Relaxed crystal structures

Y3SnN (P63/mmc), relaxed in r2SCAN:
{"group": "P6_3/mmc", "cell": {"a": 6.723, "c": 5.781}, "sites": [["Y", "6h", 0.1621, 0.3242, 0.25], ["Sn", "2d", "1/3", "2/3", 0.75], ["N", "2a", 0, 0, 0]]}

Ca3SbN (P63/mmc), relaxed in r2SCAN:
{"group": "P6_3/mmc", "cell": {"a": 6.868, "c": 17}, "sites": [["Ca", "6h", 0.5142, 0.0284, 0.25], ["Ca", "12k", 0.8336, 0.6672, 0.0816], ["Sb", "2b", 0, 0, 0.25], ["Sb", "4f", "1/3", "2/3", 0.0875], ["N", "2a", 0, 0, 0], ["N", "4f", "1/3", "2/3", 0.8413]]}
